Relaxed surfaces of ZrCaSb2 (P-3m1)

Miller indices refer to the conventional cell with roughly a = 4.2 Å, c = 7.4 Å. A slab's termination, or an adsorbate's site, needn't be the most stable one. Unless it was free, the lattice is the bulk crystal's, which may come from another functional.

A (10-10) slab (4 Ca, 8 Sb and 4 Zr atoms), relaxed in r2SCAN:
16
Lattice="4.2002 0 0 0 7.5533 0 0 0 28.3575" pbc="T T F"
Sb 0 5.899 7.584
Ca 2.1 3.803 8.628
Zr 2.1 7.349 8.904
Sb 0 1.71 9.839
Sb 2.1 5.795 11.252
Ca 0 3.739 12.344
Zr 0 0.014 12.386
Sb 2.1 1.71 13.58
Sb 0 5.844 14.777
Ca 2.1 3.814 16.014
Zr 2.1 7.539 15.971
Sb 0 1.759 17.105
Sb 2.1 5.843 18.518
Zr 0 0.204 19.453
Ca 0 3.75 19.73
Sb 2.1 1.654 20.774

A (01-12) slab (6 Ca, 12 Sb and 6 Zr atoms), relaxed in r2SCAN:
24
Lattice="4.2002 0 0 0 10.487 0 0 0 28.7373" pbc="T T F"
Sb 2.1 2.001 7.502
Ca 2.1 5.189 7.91
Zr 0 0.018 8.042
Sb 2.1 8.38 7.961
Sb 0 4.59 10.111
Zr 2.1 2.517 10.417
Ca 0 7.763 10.37
Sb 0 0.453 10.836
Sb 2.1 7.128 12.738
Zr 0 5.072 13.068
Ca 2.1 10.283 13.102
Sb 2.1 2.986 13.332
Sb 0 9.63 15.406
Ca 0 2.334 15.635
Zr 2.1 7.545 15.67
Sb 0 5.488 15.999
Sb 2.1 1.677 17.901
Zr 0 10.1 18.32
Ca 2.1 4.854 18.367
Sb 2.1 8.027 18.626
Zr 2.1 2.112 20.695
Sb 0 4.237 20.776
Ca 0 7.428 20.827
Sb 0 0.129 21.235

A (01-11) slab (10 Ca, 20 Sb and 10 Zr atoms), relaxed in r2SCAN:
40
Lattice="8.4004 0 0 -2.1001 8.3835 0 0 0 31.4063" pbc="T T F"
Ca 0.011 3.483 7.838
Sb -0.002 6.399 8.698
Sb 4.203 6.401 8.739
Sb 2.124 1.974 9.432
Sb 6.269 2.02 9.419
Zr 2.153 8.299 9.374
Zr 6.255 8.298 9.407
Ca 2.147 4.973 10.686
Ca 6.257 4.972 10.693
Sb 2.104 7.902 12.167
Sb 6.297 7.893 12.187
Zr 2.099 1.622 12.406
Zr 6.302 1.632 12.445
Sb 0 3.678 12.754
Sb 4.2 3.661 12.77
Ca 0.005 6.547 14.093
Ca 4.196 6.543 14.1
Sb 2.099 1.103 15.324
Sb 6.301 1.102 15.326
Zr 0.007 3.156 15.688
Zr 4.193 3.157 15.719
Sb 2.102 5.21 16.082
Sb 6.299 5.211 16.081
Ca 2.095 8.149 17.313
Ca 6.304 8.153 17.307
Sb 0 2.652 18.636
Sb 4.2 2.635 18.653
Zr 2.101 4.691 19
Zr 6.298 4.681 18.961
Sb -0.003 6.795 19.239
Sb 4.203 6.804 19.219
Ca 2.053 1.34 20.721
Ca 6.343 1.341 20.713
Sb 2.076 4.339 21.974
Sb 6.332 4.293 21.987
Zr -0.053 6.397 22.033
Zr 4.245 6.399 21.999
Sb 2.102 8.298 22.708
Sb 6.297 8.295 22.667
Ca 4.189 2.83 23.568

A (11-20) slab (7 Ca, 14 Sb and 7 Zr atoms), relaxed in r2SCAN:
28
Lattice="7.275 0 0 0 7.5533 0 0 0 27.6206" pbc="T T F"
Sb 2.233 1.597 7.365
Sb 5.042 5.956 7.365
Ca 0 3.777 7.58
Zr 0 0 7.952
Zr 3.637 0 9.417
Ca 3.637 3.777 9.362
Sb 6.006 1.768 9.704
Sb 1.269 5.785 9.704
Sb 2.465 1.69 11.655
Ca 0 3.777 11.744
Sb 4.81 5.863 11.655
Zr 0 0 11.798
Zr 3.637 0 13.81
Sb 6.056 1.719 13.81
Ca 3.637 3.777 13.81
Sb 1.219 5.834 13.81
Zr 0 0 15.823
Ca 0 3.777 15.876
Sb 2.465 1.69 15.966
Sb 4.81 5.863 15.966
Sb 6.006 1.768 17.917
Sb 1.269 5.785 17.917
Zr 3.637 0 18.204
Ca 3.637 3.777 18.259
Zr 0 0 19.669
Ca 0 3.777 20.041
Sb 2.233 1.597 20.255
Sb 5.042 5.956 20.255
